Relaxed surfaces of Mn3B2 (P4/mbm)

Miller indices refer to the conventional cell with roughly a = 5.5 Å, c = 2.9 Å. A slab's termination, or an adsorbate's site, needn't be the most stable one. Unless it was free, the lattice is the bulk crystal's, which may come from another functional.

A (201) slab with N added as an adsorbate (40 B, 60 Mn and 1 N atoms, net moment 129.3 μB), relaxed in r2SCAN with the first 52 atoms held:
101
Lattice="5.4678 8.0573 0 -5.4678 8.0573 0 0 0 23.257" pbc="T T F"
B -0.653 6.648 5.97
B -2.081 10.676 5.97
B 3.387 10.676 5.97
B -0.653 14.705 5.97
Mn -0.973 4.467 6.101
Mn -1.761 8.495 6.101
Mn 3.707 8.495 6.101
Mn -0.973 12.524 6.101
Mn 0.005 2.155 6.19
Mn -2.739 6.183 6.19
Mn 2.728 6.183 6.19
Mn 0.005 10.212 6.19
B 0.633 5.738 6.748
B -3.367 9.767 6.748
B 2.101 9.767 6.748
B 0.633 13.795 6.748
Mn 1.839 3.863 6.759
Mn -4.573 7.891 6.759
Mn 0.895 7.891 6.759
Mn 1.839 11.92 6.759
B -2.087 4.78 7.904
B -0.647 8.809 7.904
B 4.821 8.809 7.904
B -2.087 12.838 7.904
Mn -0.963 6.616 8.116
Mn -1.771 10.645 8.116
Mn 3.697 10.645 8.116
Mn -0.963 14.673 8.116
Mn 0.009 4.313 8.358
Mn -2.742 8.341 8.358
Mn 2.725 8.341 8.358
Mn 0.009 12.37 8.358
Mn 0.962 2.037 8.656
Mn -3.696 6.065 8.656
Mn 1.772 6.065 8.656
Mn 0.962 10.094 8.656
B 2.101 3.899 8.863
B -4.835 7.927 8.863
B 0.633 7.927 8.863
B 2.101 11.956 8.863
B -0.636 2.933 9.914
B -2.098 6.961 9.914
B 3.37 6.961 9.914
B -0.636 10.99 9.914
Mn -1.787 4.792 10.08
Mn -0.947 8.82 10.08
Mn 4.521 8.82 10.08
Mn -1.787 12.849 10.08
Mn 0 6.52 10.378
Mn -2.734 10.549 10.378
Mn 2.734 10.549 10.378
Mn 0 14.578 10.378
Mn 0.934 4.221 10.668
Mn -3.677 8.244 10.679
Mn 1.786 8.247 10.676
Mn 0.945 12.28 10.673
B 0.64 2.046 10.841
B -3.374 6.082 10.849
B 2.094 6.078 10.836
B 0.636 10.107 10.84
B -0.633 5.109 11.891
B -2.102 9.141 11.899
B 3.366 9.141 11.892
B -0.634 13.173 11.891
Mn -0.949 2.936 12.092
Mn -1.771 6.98 12.1
Mn 3.683 6.976 12.091
Mn -0.942 11.001 12.118
Mn -0.004 0.656 12.4
Mn -2.715 4.686 12.396
Mn 2.727 4.675 12.368
Mn -0.006 8.719 12.392
Mn 0.961 6.423 12.635
Mn -3.704 10.441 12.649
Mn 1.756 10.439 12.646
Mn 0.96 14.473 12.659
B 0.666 12.304 12.826
B 0.647 4.226 12.851
B -3.377 8.258 12.882
B 2.086 8.261 12.854
B -2.067 3.242 13.97
Mn -0.878 5.146 13.992
B -0.628 7.303 13.995
B 4.834 7.31 14.003
Mn -1.808 9.206 13.999
Mn 3.642 9.169 13.991
B -2.105 11.325 13.984
Mn -0.977 13.216 13.978
Mn 0 2.829 14.564
Mn -2.691 6.864 14.595
Mn 2.728 6.883 14.555
Mn 1.771 4.561 14.659
Mn -4.505 8.576 14.718
Mn 0.948 8.609 14.662
Mn 0.009 11.047 14.736
Mn 1.886 12.562 14.688
B 0.659 6.412 14.785
B -3.378 10.428 14.789
B 2.099 10.428 14.773
B 0.541 14.39 14.992
N 0.235 13.067 15.48

A (201) slab (40 B and 60 Mn atoms, net moment 128.9 μB), relaxed in r2SCAN with the first 52 atoms held:
100
Lattice="5.4678 8.0573 0 -5.4678 8.0573 0 0 0 23.257" pbc="T T F"
B -0.653 6.648 5.97
B -2.081 10.676 5.97
B 3.387 10.676 5.97
B -0.653 14.705 5.97
Mn -0.973 4.467 6.101
Mn -1.761 8.495 6.101
Mn 3.707 8.495 6.101
Mn -0.973 12.524 6.101
Mn 0.005 2.155 6.19
Mn -2.739 6.183 6.19
Mn 2.728 6.183 6.19
Mn 0.005 10.212 6.19
B 0.633 5.738 6.748
B -3.367 9.767 6.748
B 2.101 9.767 6.748
B 0.633 13.795 6.748
Mn 1.839 3.863 6.759
Mn -4.573 7.891 6.759
Mn 0.895 7.891 6.759
Mn 1.839 11.92 6.759
B -2.087 4.78 7.904
B -0.647 8.809 7.904
B 4.821 8.809 7.904
B -2.087 12.838 7.904
Mn -0.963 6.616 8.116
Mn -1.771 10.645 8.116
Mn 3.697 10.645 8.116
Mn -0.963 14.673 8.116
Mn 0.009 4.313 8.358
Mn -2.742 8.341 8.358
Mn 2.725 8.341 8.358
Mn 0.009 12.37 8.358
Mn 0.962 2.037 8.656
Mn -3.696 6.065 8.656
Mn 1.772 6.065 8.656
Mn 0.962 10.094 8.656
B 2.101 3.899 8.863
B -4.835 7.927 8.863
B 0.633 7.927 8.863
B 2.101 11.956 8.863
B -0.636 2.933 9.914
B -2.098 6.961 9.914
B 3.37 6.961 9.914
B -0.636 10.99 9.914
Mn -1.787 4.792 10.08
Mn -0.947 8.82 10.08
Mn 4.521 8.82 10.08
Mn -1.787 12.849 10.08
Mn 0 6.52 10.378
Mn -2.734 10.549 10.378
Mn 2.734 10.549 10.378
Mn 0 14.578 10.378
Mn 0.946 4.22 10.677
Mn -3.68 8.248 10.677
Mn 1.788 8.249 10.677
Mn 0.947 12.277 10.677
B 0.636 2.05 10.843
B -3.37 6.079 10.843
B 2.098 6.079 10.843
B 0.636 10.107 10.843
B -0.633 5.112 11.894
B -2.101 9.141 11.894
B 3.366 9.141 11.895
B -0.632 13.17 11.894
Mn -0.963 2.947 12.099
Mn -1.773 6.975 12.1
Mn 3.695 6.975 12.101
Mn -0.961 11.004 12.1
Mn -0.008 0.669 12.397
Mn -2.726 4.698 12.398
Mn 2.742 4.697 12.399
Mn -0.009 8.726 12.397
Mn 0.963 6.424 12.642
Mn -3.696 10.452 12.641
Mn 1.771 10.453 12.642
Mn 0.964 14.481 12.641
B 0.646 4.23 12.852
B -3.38 8.26 12.852
B 2.087 8.26 12.853
B 0.647 12.288 12.852
B -2.1 3.274 14.011
Mn -0.895 5.149 13.997
B -0.634 7.302 14.01
B 4.835 7.302 14.009
Mn -1.839 9.178 13.998
Mn 3.627 9.178 14
B -2.1 11.331 14.01
Mn -0.893 13.207 13.998
Mn -0.006 2.828 14.564
Mn -2.727 6.857 14.566
Mn 2.739 6.856 14.567
Mn -0.006 10.885 14.566
Mn 1.759 4.544 14.658
Mn -4.493 8.572 14.658
Mn 0.973 8.573 14.656
Mn 1.76 12.601 14.655
B 0.653 6.392 14.787
B -3.388 10.422 14.787
B 2.08 10.421 14.788
B 0.655 14.45 14.787
